Relaxed crystal structures

N3H (Cc), relaxed in r2SCAN+rVV10:
{"group": "Cc", "cell": {"a": 11.387, "b": 11.367, "c": 6.536, "beta": 120.19}, "sites": [["N", "4a", 0, 0.0134, 0], ["N", "4a", 0.0303, 0.0883, 0.4854], ["N", "4a", 0.0704, 0.1774, 0.4729], ["N", "4a", 0.071, 0.4669, 0.5034], ["N", "4a", 0.0842, 0.252, 0.9726], ["N", "4a", 0.1594, 0.425, 0.4977], ["N", "4a", 0.1907, 0.2859, 0.9901], ["N", "4a", 0.2593, 0.3918, 0.4904], ["N", "4a", 0.2779, 0.0369, 0.9845], ["N", "4a", 0.2843, 0.3287, 1.0048], ["N", "4a", 0.3198, 0.0537, 0.4876], ["N", "4a", 0.3537, 0.156, 0.492], ["H", "4a", 0.0785, 0.1613, 0.9812], ["H", "4a", 0.2689, 0.3009, 0.4965], ["H", "4a", 0.4421, 0.165, 0.4843], ["H", "4a", 0.4072, 0.4799, 0.4922]]}
